Relaxed surfaces of Zr5Sb3C (P63/mcm)

Miller indices refer to the conventional cell with roughly a = 8.4 Å, c = 5.8 Å. A slab's termination, or an adsorbate's site, needn't be the most stable one. Unless it was free, the lattice is the bulk crystal's, which may come from another functional.

A (10-10) slab (4 C, 12 Sb and 20 Zr atoms), relaxed in r2SCAN:
36
Lattice="5.8709 0 0 0 8.4057 0 0 0 28.1647" pbc="T T F"
Sb 1.468 2.492 7.385
Sb 4.403 5.914 7.385
Zr 0 0 8.061
Zr 2.935 0 8.061
Zr 4.403 3.322 8.876
Zr 1.468 5.084 8.876
Sb 4.403 0.817 10.427
Zr 1.468 2.332 10.435
C 0 4.203 10.435
C 2.935 4.203 10.435
Zr 4.403 6.074 10.435
Sb 1.468 7.589 10.427
Zr 4.403 3.278 12.062
Zr 1.468 5.128 12.062
Zr 0 0 12.861
Zr 2.935 0 12.861
Sb 1.468 2.503 13.381
Sb 4.403 5.902 13.381
Sb 4.403 1.7 14.784
Sb 1.468 6.706 14.784
Zr 0 4.203 15.303
Zr 2.935 4.203 15.303
Zr 1.468 0.925 16.102
Zr 4.403 7.48 16.102
C 0 0 17.73
C 2.935 0 17.73
Zr 4.403 1.871 17.73
Sb 1.468 3.386 17.738
Sb 4.403 5.019 17.738
Zr 1.468 6.535 17.73
Zr 1.468 0.881 19.289
Zr 4.403 7.525 19.289
Zr 0 4.203 20.104
Zr 2.935 4.203 20.104
Sb 4.403 1.711 20.78
Sb 1.468 6.695 20.78

A (11-22) slab (10 C, 30 Sb and 50 Zr atoms), relaxed in r2SCAN:
90
Lattice="10.253 0 0 0 14.5591 0 0 0 26.1109" pbc="T T F"
Sb 6.959 0 7.47
Sb 5.928 4.327 7.631
Sb 5.928 10.232 7.631
Sb 0.251 4.275 7.936
Sb 0.251 10.284 7.936
Zr 1.924 1.632 8.06
Zr 1.924 12.927 8.06
Zr 8.201 2.544 8.173
Zr 8.201 12.015 8.173
C 3.36 0 8.273
Zr 3.148 4.686 8.25
Zr 3.148 9.873 8.25
Zr 6.365 7.28 8.424
Zr 0.429 7.28 8.579
C 8.411 7.28 8.634
Sb 9.87 0 8.754
Zr 4.958 1.575 9.039
Zr 4.958 12.984 9.039
Sb 3.357 7.28 9.484
Zr 8.659 5.619 10.106
Zr 8.659 8.94 10.106
Zr 10.162 2.448 10.525
Sb 2.819 2.954 10.493
Sb 2.819 11.605 10.493
Zr 10.162 12.111 10.525
Zr 5.031 4.888 10.569
Zr 5.031 9.671 10.569
Zr 2.689 0 10.722
C 5.024 0 10.705
C 10.238 7.28 10.727
Zr 7.452 0 10.803
Sb 7.233 2.947 10.824
Sb 7.233 11.612 10.824
Zr 1.602 5.689 11.387
Sb 6.515 7.28 11.411
Zr 1.602 8.87 11.387
Sb 0.042 0 12.212
Zr 5.138 1.626 12.433
Zr 5.138 12.933 12.433
Sb 9.625 4.349 12.8
Sb 9.625 10.21 12.8
Zr 9.475 7.28 12.947
C 6.723 0 13.055
Zr 1.597 2.407 13.055
Zr 6.723 4.811 13.055
C 1.597 7.28 13.055
Zr 6.723 9.748 13.055
Zr 1.597 12.152 13.055
Zr 3.972 7.28 13.164
Sb 3.822 4.349 13.311
Sb 3.822 10.21 13.311
Zr 8.309 1.626 13.678
Zr 8.309 12.933 13.678
Sb 3.152 0 13.899
Zr 1.592 5.689 14.723
Sb 6.931 7.28 14.7
Zr 1.592 8.87 14.723
Zr 5.994 0 15.308
Sb 6.213 2.947 15.286
Sb 6.213 11.612 15.286
Zr 0.505 0 15.389
C 8.423 0 15.406
C 3.208 7.28 15.384
Zr 8.415 4.888 15.542
Zr 8.415 9.671 15.542
Zr 3.285 2.448 15.586
Sb 0.375 2.954 15.618
Sb 0.375 11.605 15.618
Zr 3.285 12.111 15.586
Zr 4.788 5.619 16.005
Zr 4.788 8.94 16.005
Sb 10.089 7.28 16.627
Zr 8.488 1.575 17.072
Zr 8.488 12.984 17.072
Sb 3.576 0 17.356
Zr 2.765 7.28 17.532
C 5.036 7.28 17.476
Zr 7.082 7.28 17.687
C 10.087 0 17.838
Zr 5.245 2.544 17.938
Zr 0.046 4.686 17.861
Zr 0.046 9.873 17.861
Zr 5.245 12.015 17.938
Zr 1.269 1.632 18.051
Zr 1.269 12.927 18.051
Sb 2.943 4.275 18.174
Sb 2.943 10.284 18.174
Sb 7.519 4.327 18.48
Sb 7.519 10.232 18.48
Sb 6.488 0 18.641

A (11-20) slab (6 C, 18 Sb and 30 Zr atoms), relaxed in r2SCAN:
54
Lattice="5.8709 0 0 0 14.5591 0 0 0 27.1083" pbc="T T F"
Sb 4.403 2.883 7.563
Sb 4.403 11.676 7.563
Zr 4.403 0 7.794
Zr 1.468 1.591 8.541
Sb 4.403 7.28 8.461
Zr 1.468 12.968 8.541
Zr 2.952 4.814 9.316
Zr 5.854 4.814 9.316
Zr 2.952 9.746 9.316
Zr 5.854 9.746 9.316
C 0.008 0 9.401
C 2.927 0 9.401
Sb 1.468 7.28 10.034
Zr 4.403 1.661 10.35
Zr 4.403 12.898 10.35
Sb 1.468 2.968 11.046
Sb 1.468 11.591 11.046
Zr 1.468 0 11.291
Zr 4.403 7.28 11.67
Sb 4.403 4.367 11.848
Sb 4.403 10.192 11.848
Zr 1.468 5.699 12.614
Zr 1.468 8.86 12.614
Sb 4.403 0 12.729
Zr 0 2.429 13.554
Zr 2.935 2.429 13.554
C 0 7.28 13.554
C 2.935 7.28 13.554
Zr 0 12.13 13.554
Zr 2.935 12.13 13.554
Sb 1.468 0 14.379
Zr 4.403 5.699 14.494
Zr 4.403 8.86 14.494
Sb 1.468 4.367 15.26
Sb 1.468 10.192 15.26
Zr 1.468 7.28 15.438
Zr 4.403 0 15.817
Sb 4.403 2.968 16.062
Sb 4.403 11.591 16.062
Zr 1.468 1.661 16.758
Zr 1.468 12.898 16.758
Sb 4.403 7.28 17.074
C 2.943 0 17.707
C 5.863 0 17.707
Zr 0.017 4.814 17.792
Zr 2.919 4.814 17.792
Zr 0.017 9.746 17.792
Zr 2.919 9.746 17.792
Zr 4.403 1.591 18.568
Sb 1.468 7.28 18.647
Zr 4.403 12.968 18.568
Zr 1.468 0 19.314
Sb 1.468 2.883 19.545
Sb 1.468 11.676 19.545

A (31-40) slab (12 C, 36 Sb and 60 Zr atoms), relaxed in r2SCAN:
108
Lattice="5.8709 0 0 0 30.3072 0 0 0 29.9917" pbc="T T F"
Sb 4.403 26.913 7.42
Zr 4.403 24.164 8.402
Sb 1.468 1.484 8.59
Zr 1.468 25.876 8.711
Zr 0.015 29.21 8.652
Zr 2.92 29.21 8.652
Sb 4.403 21.307 8.953
Sb 4.403 4.775 9.444
Zr 1.468 22.823 9.53
C 0.005 24.577 9.964
C 2.93 24.577 9.964
Zr 4.403 1.904 10.258
Zr 4.403 26.423 10.447
Zr 1.468 3.619 10.688
Zr 2.94 6.999 10.745
Zr 5.866 6.999 10.745
Sb 1.468 9.565 10.71
Sb 1.468 27.854 10.779
Sb 4.403 17.241 11.081
Zr 2.949 19.873 11.147
Zr 5.857 19.873 11.147
Sb 4.403 29.416 11.144
Zr 4.403 23.23 11.307
Zr 1.468 0.565 11.508
Sb 4.403 12.785 11.531
Zr 1.468 25.055 11.78
C 0.002 2.369 11.974
C 2.933 2.369 11.974
Sb 1.468 22.129 12.306
Zr 4.403 4.184 12.44
Zr 4.403 9.989 12.375
Sb 1.468 17.663 12.482
Zr 2.954 15.104 12.636
Zr 5.852 15.104 12.636
Sb 1.468 5.643 12.835
Zr 1.468 11.714 12.764
Sb 4.403 25.448 13.197
Zr 4.403 1.06 13.327
Sb 4.403 7.211 13.257
Zr 2.938 27.998 13.315
Zr 5.869 27.998 13.315
Sb 4.403 20.983 13.452
Zr 1.468 8.681 13.641
Zr 1.468 2.855 13.781
C 0 10.479 14.096
C 2.936 10.479 14.096
Zr 4.403 18.122 14.098
Sb 1.468 30.292 14.404
Zr 4.403 12.289 14.544
Zr 1.468 19.923 14.517
Zr 0 23.312 14.589
Zr 2.935 23.312 14.589
Sb 1.468 13.783 14.815
Sb 1.468 25.872 14.768
Sb 4.403 3.27 15.223
Sb 4.403 15.359 15.176
Zr 0 5.83 15.402
Zr 2.936 5.83 15.402
Zr 1.468 16.853 15.448
Zr 4.403 9.219 15.475
Sb 4.403 29.156 15.588
Zr 1.468 11.02 15.894
C 0 18.663 15.896
C 2.935 18.663 15.896
Zr 4.403 26.286 16.211
Zr 4.403 20.461 16.351
Sb 1.468 8.159 16.54
Zr 0.002 1.144 16.676
Zr 2.933 1.144 16.676
Sb 1.468 21.93 16.735
Zr 1.468 28.081 16.664
Sb 1.468 3.694 16.794
Zr 4.403 17.428 17.228
Sb 4.403 23.498 17.157
Zr 0.019 14.038 17.356
Zr 2.917 14.038 17.356
Sb 4.403 11.478 17.51
Zr 1.468 19.153 17.617
Zr 1.468 24.958 17.552
Sb 4.403 7.012 17.685
C 2.938 26.773 18.018
C 5.868 26.773 18.018
Zr 4.403 4.086 18.212
Sb 1.468 16.357 18.46
Zr 4.403 28.576 18.483
Zr 1.468 5.912 18.685
Zr 0.014 9.269 18.845
Zr 2.922 9.269 18.845
Sb 1.468 30.033 18.847
Sb 1.468 11.901 18.911
Sb 4.403 1.288 19.213
Zr 0.005 22.143 19.247
Zr 2.931 22.143 19.247
Sb 4.403 19.576 19.282
Zr 4.403 25.523 19.303
Zr 1.468 2.718 19.545
Zr 1.468 27.237 19.733
C 2.941 4.564 20.028
C 5.866 4.564 20.028
Zr 4.403 6.319 20.461
Sb 1.468 24.366 20.548
Sb 1.468 7.834 21.039
Zr 4.403 3.266 21.281
Zr 2.951 30.239 21.34
Zr 5.856 30.239 21.34
Sb 4.403 27.657 21.402
Zr 1.468 4.977 21.59
Sb 1.468 2.228 22.572

A (21-30) slab (8 C, 24 Sb and 40 Zr atoms), relaxed in r2SCAN:
72
Lattice="5.8709 0 0 0 22.2394 0 0 0 27.703" pbc="T T F"
Sb 4.403 18.554 7.452
Zr 4.403 15.726 8.165
Sb 4.403 12.825 8.429
Zr 1.468 17.41 8.663
Zr 0.007 20.682 8.948
Zr 2.928 20.682 8.948
Sb 1.468 1 9.137
Zr 1.468 14.28 9.157
C 0.006 15.983 9.752
C 2.929 15.983 9.752
Sb 4.403 4.103 10.241
Sb 4.403 8.567 10.177
Zr 4.403 17.784 10.418
Zr 2.951 11.181 10.474
Zr 5.856 11.181 10.474
Zr 4.403 1.253 10.846
Sb 1.468 19.158 10.939
Zr 4.403 14.508 10.955
Zr 1.468 2.938 11.378
Zr 2.954 6.307 11.547
Zr 5.853 6.307 11.547
Sb 4.403 20.667 11.472
Sb 1.468 8.864 11.613
Zr 1.468 16.275 11.62
Sb 1.468 13.311 11.841
Zr 1.468 22.084 11.981
C 0.001 1.586 12.597
C 2.935 1.586 12.597
Sb 4.403 12.066 12.878
Sb 4.403 16.545 13.034
Zr 4.403 3.339 13.199
Zr 4.403 9.16 13.266
Zr 2.937 19.076 13.488
Zr 5.869 19.076 13.488
Sb 1.468 4.801 13.604
Zr 1.468 10.918 13.842
Zr 4.403 0.201 13.861
Sb 4.403 6.319 14.099
Zr 0.002 14.284 14.215
Zr 2.934 14.284 14.215
Zr 1.468 1.96 14.437
Zr 1.468 7.78 14.504
Sb 1.468 16.814 14.669
Sb 1.468 21.293 14.825
C 2.936 9.533 15.106
C 5.87 9.533 15.106
Zr 4.403 11.276 15.722
Sb 4.403 20.048 15.862
Sb 4.403 2.256 16.09
Zr 4.403 17.084 16.083
Zr 0.018 4.813 16.156
Zr 2.917 4.813 16.156
Sb 1.468 12.692 16.231
Zr 4.403 8.182 16.325
Zr 1.468 18.851 16.748
Sb 4.403 14.201 16.764
Zr 1.468 9.866 16.857
Zr 0.015 22.178 17.229
Zr 2.92 22.178 17.229
Zr 1.468 15.575 17.285
Sb 1.468 2.553 17.526
Sb 1.468 7.016 17.462
C 2.942 17.377 17.951
C 5.865 17.377 17.951
Zr 4.403 19.079 18.546
Sb 4.403 10.119 18.566
Zr 2.943 12.677 18.755
Zr 5.864 12.677 18.755
Zr 4.403 15.949 19.039
Sb 1.468 20.535 19.274
Zr 1.468 17.634 19.538
Sb 1.468 14.805 20.251

A (21-32) slab (12 C, 36 Sb and 60 Zr atoms), relaxed in r2SCAN:
108
Lattice="10.253 0 0 3.5296 17.4537 0 0 0 26.3755" pbc="T T F"
Sb 2.453 7.333 7.463
Zr 5.241 7.956 7.54
Sb 5.183 10.867 7.48
Zr 7.463 16.542 7.734
Sb 8.178 7.561 7.774
Sb 9.715 14.842 7.84
Zr 6.688 0.558 8.02
C 6.839 2.815 8.14
Zr 7.244 12.881 8.097
Sb 5.052 15.101 8.26
Zr 9.007 2.821 8.442
Zr 4.578 2.784 8.505
C 8.707 11.316 8.559
Sb 12.272 11.802 8.643
Zr 10.404 5.971 8.738
Zr 10.126 9.764 8.788
Zr 12.41 14.7 8.844
Zr 6.748 4.992 8.914
Sb 1.699 3.445 8.993
Sb 9.159 0.103 9.423
Zr 1.784 0.531 9.444
Zr 3.507 9.367 9.442
Zr 7.017 10.361 9.721
Zr 3.55 5.679 9.912
Sb 4.627 0.388 10.106
Zr 9.4 12.711 10.183
C 5.201 3.97 10.262
C 6.998 12.742 10.261
Zr 4.584 12.833 10.323
Sb 5.732 7.601 10.351
Zr 6.802 2.306 10.711
Sb 11.573 7.839 10.709
Zr 10.401 16.052 10.696
Sb 8.873 4.468 10.818
Zr 8.648 7.366 10.81
Zr 6.806 15.05 10.794
Zr 10.391 2.015 11.414
Zr 12.117 10.703 11.48
Sb 11.979 13.654 11.529
Zr 3.535 3.01 11.668
Sb 9.226 10.115 11.66
Zr 3.686 15.788 11.845
Sb 4.742 10.376 11.967
Zr 5.867 5.251 12.129
C 3.5 5.295 12.185
C 5.257 14.054 12.168
Zr 1.157 5.405 12.345
Sb 2.313 0.229 12.371
Zr 6.887 12.327 12.544
Sb 8.175 0.448 12.673
Zr 3.448 7.602 12.75
Sb 8.928 14.453 12.76
Zr 6.949 8.625 12.852
Zr 8.776 17.395 12.883
Zr 8.62 3.277 13.493
Zr 10.447 12.047 13.524
Sb 8.468 6.22 13.616
Zr 3.695 13.07 13.625
Sb 5.691 2.771 13.703
Zr 10.509 8.346 13.832
Sb 1.301 2.99 14.005
Zr 5.986 15.268 14.031
C 1.886 6.618 14.208
C 3.643 15.378 14.19
Zr 11.529 15.422 14.247
Sb 2.401 10.297 14.409
Zr 3.457 4.885 14.531
Zr 0.078 0.209 14.707
Sb 8.17 10.558 14.716
Sb 5.417 7.018 14.846
Zr 5.28 9.97 14.896
Zr 3.475 1.204 14.961
Zr 10.59 5.622 15.582
Zr 8.748 13.306 15.565
Sb 8.523 16.204 15.558
Zr 7.064 0.912 15.664
Zr 6.995 4.621 15.679
Sb 5.824 12.834 15.666
Sb 11.665 13.072 16.024
Zr 2.56 7.84 16.053
C 10.399 7.931 16.115
C 12.195 16.703 16.114
Zr 7.996 7.961 16.192
Sb 9.239 2.83 16.269
Zr 3.593 14.994 16.464
Zr 10.379 10.311 16.655
Zr 1.83 2.688 16.931
Zr 3.637 11.306 16.934
Sb 4.707 3.116 16.953
Sb 5.444 17.228 17.382
Zr 4.986 5.972 17.532
Zr 10.648 15.68 17.461
Zr 7.271 10.908 17.587
Zr 6.992 14.702 17.637
Sb 5.124 8.871 17.733
C 8.689 9.356 17.817
Zr 4.86 0.398 17.934
Zr 9.288 0.434 17.871
Sb 2.091 5.572 18.116
C 7.028 0.404 18.235
Zr 10.152 7.791 18.279
Zr 7.179 2.661 18.356
Sb 7.681 5.83 18.536
Zr 9.933 4.13 18.641
Sb 9.218 13.112 18.602
Zr 12.156 12.716 18.835
Sb 12.213 9.806 18.896
Sb 4.69 13.34 18.913

A (10-11) slab (6 C, 18 Sb and 30 Zr atoms), relaxed in r2SCAN with the first 20 atoms held:
54
Lattice="8.4057 0 0 4.2029 9.352 0 0 0 28.1408" pbc="T T F"
Sb 5.902 1.231 11.501
Zr 9.331 5.202 12.07
C 8.406 7.371 12.206
Zr 3.277 0.189 12.342
Sb 6.707 4.159 12.911
Zr 8.406 1.751 12.968
Sb 5.008 8.292 13.348
Zr 10.257 8.292 13.348
Zr 4.203 5.482 13.729
Sb 2.504 3.074 13.786
Zr 7.48 7.045 14.355
C 8.406 9.214 14.491
Zr 5.129 2.031 14.627
Sb 10.105 6.002 15.196
Zr 8.406 3.594 15.252
Zr 2.352 0.783 15.633
Sb 7.601 0.783 15.633
Zr 4.203 7.325 16.014
Sb 5.902 4.917 16.071
Zr 9.331 8.887 16.64
Zr 0.81 1.744 7.939
C 8.682 3.766 7.876
Zr 7.541 5.64 8.04
Sb 6.642 0.317 8.118
Sb 4.89 4.378 8.395
Zr 4.062 7.272 8.401
Sb 6.706 8.531 8.543
Zr 10.302 4.685 9.048
Zr 4.123 1.644 9.128
Zr 7.405 3.379 9.927
C 8.357 5.56 10.017
Zr 9.304 7.772 10.096
Zr 4.251 9.243 10.599
Sb 1.725 2.282 10.666
Sb 3.383 6.475 11.071
Zr 6.536 6.536 11.112
Zr 4.223 3.664 11.393
C 4.221 1.72 16.755
Zr 3.227 3.89 16.752
Sb 6.73 7.857 17.493
Zr 8.426 5.448 17.588
Zr 6.031 2.633 17.943
Sb 9.202 2.598 17.862
Zr 4.263 9.168 18.335
Sb 10.935 6.816 18.536
Zr 3.325 1.385 18.797
Zr 5.204 5.553 18.897
C 4.192 3.574 19.013
Zr 2.277 4.244 19.764
Sb 5.949 0.422 19.946
Zr 8.251 7.458 19.887
Zr 8.437 1.795 20.534
Sb 7.667 4.661 20.477
Sb 5.996 8.982 20.886

A (0001) slab (8 C, 24 Sb and 40 Zr atoms), relaxed in r2SCAN:
72
Lattice="8.4057 0 0 0 14.5591 0 0 0 26.7417" pbc="T T F"
Zr 4.199 12.146 7.548
Zr 0.019 4.844 7.553
C 4.229 7.278 8.178
Sb 3.333 0.053 8.549
Sb 6.69 2.867 8.536
Sb 2.535 4.213 8.572
Sb 7.728 7.34 8.591
Sb 2.415 10.278 8.587
Sb 6.767 11.643 8.569
Zr 5.184 5.696 9.182
Zr 2.383 7.245 9.205
Zr 5.118 8.897 9.189
Zr 6.408 14.545 9.343
Zr 0.958 1.71 9.353
Zr 0.988 12.868 9.355
Zr 4.194 2.402 10.268
Zr 0.026 9.727 10.275
C 8.389 0.001 10.391
Zr 0.019 4.82 10.387
Zr 4.196 12.165 10.382
C 4.222 7.276 10.68
Sb 5.887 4.304 11.811
Sb 0.798 7.306 11.83
Sb 5.939 10.223 11.812
Sb 4.966 0.025 11.882
Sb 1.742 2.956 11.885
Sb 1.699 11.576 11.887
Zr 7.45 1.656 11.965
Zr 3.272 5.669 12.04
Zr 6.085 7.267 12.042
Zr 3.288 8.904 12.036
Zr 7.436 12.909 11.959
Zr 1.896 14.549 11.964
C 8.396 14.556 13.242
Zr 4.218 2.427 13.388
Zr 8.39 4.853 13.353
Zr 8.392 9.71 13.379
Zr 4.217 12.128 13.362
C 4.212 7.283 13.5
Zr 6.524 0.012 14.699
Zr 0.931 1.611 14.702
Zr 0.914 12.935 14.706
Zr 5.159 5.624 14.777
Zr 2.307 7.289 14.778
Zr 5.172 8.93 14.782
Sb 6.721 2.975 14.931
Sb 2.461 4.323 14.857
Sb 7.643 7.255 14.86
Sb 2.504 10.263 14.855
Sb 6.67 11.616 14.929
Sb 3.405 14.533 14.912
C 8.386 0.004 16.062
Zr 4.184 2.459 16.355
C 4.22 7.278 16.35
Zr 0.007 9.674 16.36
Zr 0.009 4.878 16.474
Zr 4.177 12.112 16.466
Zr 3.245 5.57 17.389
Zr 6.2 7.293 17.399
Zr 3.215 8.97 17.387
Zr 1.82 0.035 17.537
Zr 7.425 1.583 17.559
Zr 7.491 12.942 17.553
Sb 1.668 3.066 18.17
Sb 5.919 4.413 18.206
Sb 0.87 7.226 18.193
Sb 5.842 10.196 18.172
Sb 1.788 11.561 18.155
Sb 4.88 14.498 18.151
C 8.379 0.002 18.564
Zr 4.184 2.436 19.189
Zr 0.003 9.692 19.194

A (22-41) slab (12 C, 36 Sb and 60 Zr atoms), relaxed in r2SCAN with the first 47 atoms held:
108
Lattice="14.4404 0 0 7.101 12.5738 0 0 0 27.507" pbc="T T F"
Zr 11.22 6.549 11.457
Sb 12.659 3.982 11.6
Sb 9.692 9.065 11.6
C 7.101 4.145 11.716
Zr 19.095 8.336 11.716
Zr 16.648 12.527 11.716
Sb 15.983 4.308 11.832
Sb 11.611 11.799 11.832
Zr 2.982 1.741 11.975
Zr 6.446 1.906 12.093
Zr 4.83 4.676 12.093
Sb 0.145 0.085 12.442
Zr 11.934 1.347 12.705
C 9.488 5.538 12.705
Zr 7.041 9.729 12.705
Sb 18.831 10.992 12.969
Zr 14.146 6.401 13.318
Zr 12.529 9.17 13.318
Zr 15.994 9.336 13.436
Sb 17.433 6.768 13.579
Sb 14.466 11.851 13.579
Zr 14.321 2.74 13.695
C 11.875 6.931 13.695
Zr 9.428 11.123 13.695
Sb 9.283 2.012 13.81
Sb 6.317 7.094 13.81
Zr 7.756 4.527 13.954
Zr 11.22 4.693 14.072
Zr 9.604 7.462 14.072
Sb 4.919 2.871 14.421
Zr 16.708 4.133 14.684
C 14.262 8.325 14.684
Zr 11.815 12.516 14.684
Sb 2.063 1.204 14.947
Zr 18.919 9.187 15.296
Zr 17.303 11.956 15.296
Zr 20.767 12.122 15.414
Sb 12.139 2.064 15.557
Sb 7.766 9.555 15.557
Zr 7.101 1.335 15.673
Zr 4.654 5.527 15.673
C 16.648 9.718 15.673
Sb 14.057 4.798 15.789
Sb 11.09 9.881 15.789
Zr 12.529 7.313 15.932
Zr 15.994 7.479 16.05
Zr 14.377 10.249 16.05
Sb 14.758 3.548 7.679
Sb 10.346 11.106 7.679
Zr 1.437 0.839 7.842
Sb 12.142 7.088 8.38
Zr 11.891 4.205 8.791
Zr 9.509 8.286 8.791
Sb 9.11 5.318 8.938
C 21.532 12.569 9.101
Zr 4.582 0.821 9.432
Zr 2.968 3.586 9.432
Sb 7.682 1.096 9.468
Sb 4.732 6.15 9.468
C 2.361 1.378 9.746
Zr 6.47 3.777 9.673
Zr 14.299 5.535 9.713
Zr 11.851 9.729 9.713
Sb 11.229 1.518 9.76
Sb 6.844 9.031 9.76
Zr 14.482 1.973 10.234
Zr 8.839 11.64 10.234
Zr 19.96 11.651 10.228
Sb 16.985 9.914 10.295
C 4.72 2.755 10.716
Zr 16.703 6.956 10.746
Zr 14.271 11.124 10.746
Sb 14.06 8.207 10.937
Zr 9.42 3.631 11.367
Zr 7.794 6.416 11.367
Sb 9.665 5.642 16.488
Zr 9.502 2.705 16.643
Zr 7.028 6.943 16.643
C 19.033 11.109 16.663
Sb 6.843 3.994 17.071
Zr 14.924 2.212 17.163
Zr 3.924 2.29 17.189
Zr 9.265 11.907 17.163
Sb 16.837 4.841 17.468
Sb 12.495 12.28 17.468
C 21.411 12.498 17.605
Zr 11.913 4.109 17.676
Zr 9.436 8.353 17.676
Zr 17.29 10.092 17.785
Zr 12.068 0.457 17.943
Zr 6.333 10.283 17.943
Sb 9.043 0.285 18.171
Sb 4.695 7.734 18.171
C 2.237 1.306 18.499
Zr 14.249 5.528 18.674
Sb 14.771 8.622 18.687
Zr 11.82 9.688 18.674
Zr 6.499 1.878 19.024
Zr 4.831 4.736 19.024
Sb 11.616 6.78 18.993
Zr 0.555 0.324 19.603
Zr 16.817 6.734 19.561
Zr 14.133 11.332 19.561
C 4.509 2.632 19.704
Zr 3.859 0.415 19.782
Sb 13.524 2.819 19.809
Zr 2.259 3.156 19.782
Sb 9.105 10.39 19.809

A (11-21) slab (8 C, 24 Sb and 40 Zr atoms), relaxed in r2SCAN with the first 26 atoms held:
72
Lattice="10.253 0 0 -0.084 10.2526 0 0 0 27.7136" pbc="T T F"
Zr 10.003 10.086 12.077
Sb 7.936 1.842 12.201
Sb 1.777 7.951 12.201
Sb 2.149 2.167 12.528
Zr 5.043 1.638 12.728
Zr 1.597 5.056 12.728
C 8.404 8.473 12.728
Sb 4.49 4.527 12.928
Sb 8.957 4.852 13.255
Sb 4.778 8.996 13.255
Zr 6.805 6.861 13.379
Zr 10.003 7.809 14.335
Zr 7.727 10.067 14.335
Zr 6.723 3.333 14.437
Zr 3.278 6.75 14.437
C 10.085 10.168 14.437
Zr 2.274 0.016 14.538
Zr -0.002 2.274 14.538
Zr 3.196 3.222 15.494
Sb 5.223 1.087 15.618
Sb 1.044 5.232 15.618
Sb 5.511 5.556 15.946
C 1.597 1.61 16.145
Zr 8.404 5.028 16.145
Zr 4.959 8.445 16.145
Sb 7.852 7.916 16.345
C 3.427 3.455 7.545
Zr 6.541 0.029 7.683
Zr -0.024 6.541 7.683
Zr 3.584 1.25 7.878
Zr 5.681 3.521 7.925
Zr 1.22 3.594 7.878
Zr 3.475 5.71 7.925
Sb 8.505 4.352 8.276
Sb 4.282 8.54 8.276
Sb 8.792 8.864 8.7
Zr 6.657 6.712 8.829
Zr 8.479 1.616 9.291
Zr 1.546 8.492 9.291
Sb 1.121 1.13 9.39
C 5.035 5.076 9.398
Sb 5.644 1.485 9.922
Sb 1.439 5.656 9.922
Zr 3.452 3.48 10.171
Zr 10.132 3.405 10.937
Zr 3.322 10.16 10.937
Zr 6.71 4.432 10.963
Zr 4.377 6.746 10.963
C 6.741 6.797 11.04
Zr 9.126 6.95 11.14
Zr 6.875 9.182 11.14
Sb 8.245 2.099 16.689
Sb 2.032 8.262 16.689
Zr 10.144 10.227 16.84
Zr 3.164 0.907 17.715
Zr 0.881 3.171 17.715
C 3.272 3.299 17.78
Zr 5.692 3.326 17.831
Zr 3.279 5.719 17.831
Zr 10.063 6.698 17.914
Zr 6.615 10.118 17.914
Zr 6.421 6.474 18.634
Sb 8.545 4.435 19.131
Sb 4.365 8.581 19.131
C 4.966 5.007 19.191
Zr 8.543 1.518 19.546
Zr 1.448 8.555 19.546
Sb 8.761 8.833 19.52
Sb 1.227 1.237 19.922
Zr 3.54 3.57 19.925
Sb 5.669 1.532 20.183
Sb 1.485 5.681 20.183

A (30-31) slab (10 C, 30 Sb and 50 Zr atoms), relaxed in r2SCAN with the first 38 atoms held:
90
Lattice="8.4057 0 0 4.2029 19.0577 0 0 0 27.3339" pbc="T T F"
Zr 2.352 1.289 11.424
Sb 7.601 1.289 11.424
Zr 7.48 17.021 11.785
Sb 6.707 13.797 11.901
C 4.203 2.645 11.985
Zr 8.406 8.998 11.985
Zr 4.203 15.35 11.985
Sb 5.902 10.551 12.069
Zr 5.129 7.327 12.185
Zr 6.054 4.002 12.546
Sb 9.211 4.002 12.546
Zr 5.129 0.676 12.906
Sb 10.105 16.51 13.023
C 4.203 5.358 13.106
Zr 8.406 11.711 13.106
Zr 4.203 18.063 13.106
Sb 10.91 13.264 13.19
Zr 3.277 10.04 13.307
Zr 2.352 6.714 13.667
Sb 7.601 6.714 13.667
Zr 3.277 3.389 14.027
Sb 2.504 0.165 14.144
Zr 8.406 1.718 14.228
C 4.203 8.071 14.228
Zr 8.406 14.423 14.228
Sb 5.902 15.977 14.311
Zr 5.129 12.752 14.428
Zr 6.054 9.427 14.788
Sb 9.211 9.427 14.788
Zr 5.129 6.102 15.149
Sb 5.902 2.878 15.265
Zr 8.406 4.431 15.349
C 4.203 10.784 15.349
Zr 8.406 17.136 15.349
Sb 10.91 18.69 15.433
Zr 11.683 15.465 15.549
Sb 7.601 12.14 15.909
Zr 10.757 12.14 15.909
Sb 10.144 18.498 7.405
Zr 4.332 17.147 7.651
Zr 9.155 15.561 8.016
Zr 8.38 0.781 8.604
Sb 2.499 2.4 8.59
C 8.087 13.763 8.772
Zr 7.472 18.397 8.914
Sb 3.432 14.717 8.966
Zr 6.453 15.136 9.365
Sb 6.718 8.452 9.55
Sb 5.886 4.932 9.634
Zr 7.396 11.968 9.708
Zr 8.421 3.505 9.775
C 8.396 16.385 9.818
Zr 4.205 9.751 9.899
Zr 5.104 1.943 9.998
Sb 5.013 17.684 10.349
Zr 10.268 17.731 10.346
Sb 10.056 11.147 10.59
Sb 2.489 7.586 10.749
Zr 9.384 14.364 10.737
Zr 8.303 6.284 10.834
Zr 4.231 12.631 10.856
C 8.419 19.033 10.886
Zr 3.32 4.571 11.084
Zr 3.321 8.858 16.258
Zr 4.174 0.771 16.504
Zr 8.351 7.129 16.494
C 4.217 13.468 16.453
Zr 5.196 18.084 16.515
Sb 2.52 5.773 16.618
Sb 1.631 2.393 16.722
Zr 6.109 14.768 16.986
Sb 9.236 14.815 17.001
Zr 5.113 11.507 17.347
Zr 8.43 9.907 17.545
C 4.185 16.148 17.505
Zr 7.354 1.531 17.649
Zr 4.289 3.571 17.581
Sb 5.899 8.464 17.676
Sb 6.749 5.013 17.782
Zr 10.733 17.483 18.093
Sb 7.626 17.462 18.264
Zr 3.275 14.108 18.419
Sb 2.515 10.996 18.728
Zr 8.413 12.62 18.717
C 4.157 18.802 18.729
Zr 1.877 0.709 18.998
Sb 4.914 1.324 19.375
Zr 4.996 16.746 19.359
Zr 8.563 15.232 19.748
Sb 5.935 13.796 19.888
